Relaxed crystal structures

LiInSnTe4 (I-4), relaxed in r2SCAN+rVV10:
{"group": "I-4", "cell": {"a": 6.146, "c": 12.639}, "sites": [["In", "2a", 0, 0, 0], ["Sn", "2b", 0, 0, 0.5], ["Li", "2c", 0, 0.5, 0.25], ["Te", "8g", 0.2333, 0.2735, 0.8617]]}

CuInSnTe4 (I-4), relaxed in r2SCAN+rVV10:
{"group": "I-4", "cell": {"a": 6.137, "c": 12.129}, "sites": [["Cu", "2a", 0, 0, 0], ["In", "2b", 0, 0, 0.5], ["Sn", "2c", 0, 0.5, 0.25], ["Te", "8g", 0.2092, 0.2568, 0.8702]]}

AuInSnTe4 (I-4), relaxed in r2SCAN+rVV10:
{"group": "I-4", "cell": {"a": 6.237, "c": 12.241}, "sites": [["Au", "2a", 0, 0, 0], ["In", "2b", 0, 0, 0.5], ["Sn", "2c", 0, 0.5, 0.25], ["Te", "8g", 0.2201, 0.2685, 0.8644]]}

NaInSnTe4 (I-4), relaxed in r2SCAN+rVV10:
{"group": "I-4", "cell": {"a": 7.117, "c": 10.54}, "sites": [["Na", "2a", 0, 0, 0], ["In", "2b", 0, 0, 0.5], ["Sn", "2c", 0, 0.5, 0.25], ["Te", "8g", 0.2665, 0.268, 0.8561]]}

TlHgInTe4 (I-4), relaxed in r2SCAN:
{"group": "I-4", "cell": {"a": 6.323, "c": 12.81}, "sites": [["Hg", "2a", 0, 0, 0], ["In", "2b", 0, 0, 0.5], ["Tl", "2c", 0, 0.5, 0.25], ["Te", "8g", 0.2233, 0.2819, 0.8655]]}

AuInSiTe4 (I-4), relaxed in r2SCAN:
{"group": "I-4", "cell": {"a": 6.373, "c": 11.464}, "sites": [["Au", "2a", 0, 0, 0], ["In", "2b", 0, 0, 0.5], ["Si", "2c", 0, 0.5, 0.25], ["Te", "8g", 0.2481, 0.2403, 0.8574]]}

HgInGaTe4 (I-4), relaxed in r2SCAN:
{"group": "I-4", "cell": {"a": 6.139, "c": 12.678}, "sites": [["Ga", "2a", 0, 0, 0], ["In", "2b", 0, 0, 0.5], ["Hg", "2c", 0, 0.5, 0.25], ["Te", "8g", 0.2094, 0.2643, 0.8696]]}

PbIn2Te4 (I-4), relaxed in r2SCAN:
{"group": "I-4", "cell": {"a": 6.989, "c": 11.555}, "sites": [["Pb", "2a", 0, 0, 0], ["In", "2b", 0, 0, 0.5], ["In", "2c", 0, 0.5, 0.25], ["Te", "8g", 0.2655, 0.2788, 0.8544]]}

TlInSiSe4 (I-4), relaxed in r2SCAN+rVV10:
{"group": "I-4", "cell": {"a": 6.929, "c": 8.331}, "sites": [["Tl", "2a", 0, 0, 0], ["Si", "2b", 0, 0, 0.5], ["In", "2c", 0, 0.5, 0.25], ["Se", "8g", 0.3062, 0.3034, 0.8515]]}

TlInSiTe4 (I-4), relaxed in r2SCAN:
{"group": "I-4", "cell": {"a": 7.495, "c": 9.089}, "sites": [["Tl", "2a", 0, 0, 0], ["Si", "2b", 0, 0, 0.5], ["In", "2c", 0, 0.5, 0.25], ["Te", "8g", 0.301, 0.2994, 0.8501]]}

PbInBSe4 (I-4), relaxed in r2SCAN+rVV10:
{"group": "I-4", "cell": {"a": 6.549, "c": 7.95}, "sites": [["Pb", "2a", 0, 0, 0], ["B", "2b", 0, 0, 0.5], ["In", "2c", 0, 0.5, 0.25], ["Se", "8g", 0.3047, 0.3263, 0.8543]]}
